Relaxed point defects in CoRuGa2 (Fm-3m)

Each is one defect in a periodic cell, named by the atoms that it adds and removes. Nearby atoms may have rearranged, and its site needn't be the most stable one. Unless it was free, the lattice is the bulk crystal's, which may come from another functional.

One interstitial H atom (Co8Ga16HRu8), relaxed in r2SCAN with the lattice free:
33
Lattice="-5.8971 -0.0069 -5.8882 -0.0025 -5.8879 5.8838 -11.788 17.6601 -17.6501" pbc="T T T"
Co -14.739 14.713 -17.658
Ga -13.246 13.273 -16.186
H -14.739 11.444 -16.09
Ru -14.741 8.853 -14.728
Ru -11.804 11.775 -14.719
Ga -10.324 10.299 -13.257
Ga -10.318 13.254 -13.269
Ga -13.266 10.304 -13.238
Ru -11.81 8.818 -11.797
Co -8.844 8.848 -11.772
Co -11.783 11.775 -11.77
Ru -8.844 11.79 -11.811
Ga -10.314 4.416 -10.304
Ga -10.319 7.358 -10.301
Ga -10.398 10.247 -10.314
Ga -7.289 10.249 -10.313
Co -8.844 5.892 -8.83
Ga -10.329 1.478 -7.35
Ga -7.365 4.412 -7.374
Ga -7.37 7.367 -7.385
Ga -7.364 1.478 -7.349
Ru -8.848 0.002 -5.879
Ru -5.881 2.932 -5.913
Co -5.906 5.89 -5.887
Ga -7.38 -1.472 -4.42
Ga -7.373 1.471 -4.419
Ga -4.443 1.5 -4.418
Ru -5.886 -0.001 -2.953
Co -5.892 2.942 -2.941
Ru -2.948 2.944 -2.946
Co -2.949 0.04 -2.831
Ga -4.426 -1.47 -1.47
Co -0.008 -2.944 2.943
